Relaxed structures: Pm-3m YB6(111) on P-6m2 WC(11-20)

1 cell of YB6(111) on 2 of WC(11-20), with [1-10] along [0001]; the film is strained by +0.5% and −1.9% in the plane and +0.9% along its normal. The learned potential PET-MAD placed the film on the substrate, for up to three pairs of terminations. DFT then relaxed up to 6 Å on each side of the interface, with the rest of the substrate held and the rest of the film rigid, and the same atoms of each slab alone.

The interface (30 B, 16 C, 16 W and 5 Y atoms), relaxed in r2SCAN+rVV10:
67
Lattice="-5.6658 0 0 -2.8329 -5.0315 0 0 0 35.84" pbc="T T F"
C -7.081 -4.07 6.898
C -4.248 -4.07 6.898
W -5.666 -2.609 6.865
W -2.833 -2.609 6.865
W -5.665 -5.025 8.162
W -2.832 -5.025 8.162
C -4.25 -1.667 8.193
C -1.417 -1.667 8.193
C -7.084 -4.196 9.663
C -4.251 -4.196 9.663
W -5.666 -2.506 9.663
W -2.833 -2.506 9.663
C -4.252 -1.681 11.112
C -1.419 -1.681 11.112
W -5.665 0 11.108
W -2.832 0 11.108
C -7.082 -4.189 12.552
C -4.25 -4.192 12.557
W -5.667 -2.516 12.571
W -2.834 -2.516 12.569
W -5.667 -5.029 13.995
W -2.835 -5.027 14.004
C -4.243 -1.677 14.025
C -1.419 -1.675 14.013
C -7.096 -4.185 15.454
C -4.259 -4.169 15.479
W -5.671 -2.515 15.496
W -2.82 -2.506 15.495
C -1.419 -1.575 16.816
C -4.226 -1.595 16.855
W -0.031 -0.052 16.852
W -2.873 -0.009 16.886
B -4.096 -1.297 18.455
B -7.478 -4.674 18.739
B -5.884 -4.947 19.026
Y -6.777 -2.196 19.087
B -3.963 -2.544 19.592
B -3.007 -3.979 19.68
B -4.715 -4.134 19.815
B -4.725 -2.948 21.124
B -3.005 -2.871 21.076
B -3.773 -4.408 21.213
Y -3.839 -0.059 21.552
B -5.823 -2.242 22.108
B -1.89 -2.187 22.075
B -0.97 -0.71 22.15
B -6.71 -2.748 23.523
B -1.888 -1.229 23.531
B -5.82 -1.26 23.552
Y -3.862 -3.411 24.044
B -6.695 -4.071 24.499
B -4.72 -0.545 24.507
B -2.996 -0.539 24.508
B -7.566 -4.564 25.913
B -5.822 -4.559 25.914
B -3.858 -1.05 25.916
Y -1.017 -1.776 26.373
B -4.716 -3.864 26.873
B -3.006 -3.867 26.871
B -3.858 -2.374 26.853
B -3.862 -4.329 28.329
B -4.71 -2.856 28.316
B -3.004 -2.861 28.314
Y -3.858 -0.077 28.473
B -5.891 -2.091 29.066
B -1.822 -2.102 29.065
B -1.03 -0.715 29.069

The strained slab of Pm-3m YB6(111) alone (30 B and 5 Y atoms), relaxed in r2SCAN+rVV10:
35
Lattice="-5.6658 0 0 -2.8329 -5.0315 0 0 0 24" pbc="T T F"
B -3.87 -1.034 6.828
B -7.509 -4.682 6.851
B -5.893 -4.686 6.857
Y -1.04 -1.648 7.462
B -3.87 -2.433 7.633
B -4.733 -3.923 7.668
B -3.003 -3.92 7.662
B -3.864 -4.396 9.121
B -4.734 -2.89 9.094
B -3.003 -2.889 9.093
Y -3.867 -0.019 9.604
B -5.83 -2.2 10.087
B -1.91 -2.196 10.085
B -1.035 -0.68 10.09
B -6.707 -2.694 11.51
B -5.841 -1.19 11.506
B -1.908 -1.184 11.503
Y -3.877 -3.36 12.01
B -6.711 -4.019 12.465
B -4.735 -0.494 12.473
B -3.012 -0.488 12.474
B -7.582 -4.512 13.879
B -5.838 -4.508 13.88
B -3.874 -0.998 13.882
Y -1.033 -1.724 14.339
B -4.732 -3.813 14.839
B -3.021 -3.815 14.837
B -3.874 -2.323 14.819
B -3.877 -4.278 16.295
B -4.726 -2.805 16.282
B -3.019 -2.809 16.28
Y -3.873 -0.025 16.439
B -1.837 -2.05 17.031
B -5.906 -2.04 17.032
B -1.046 -0.664 17.035
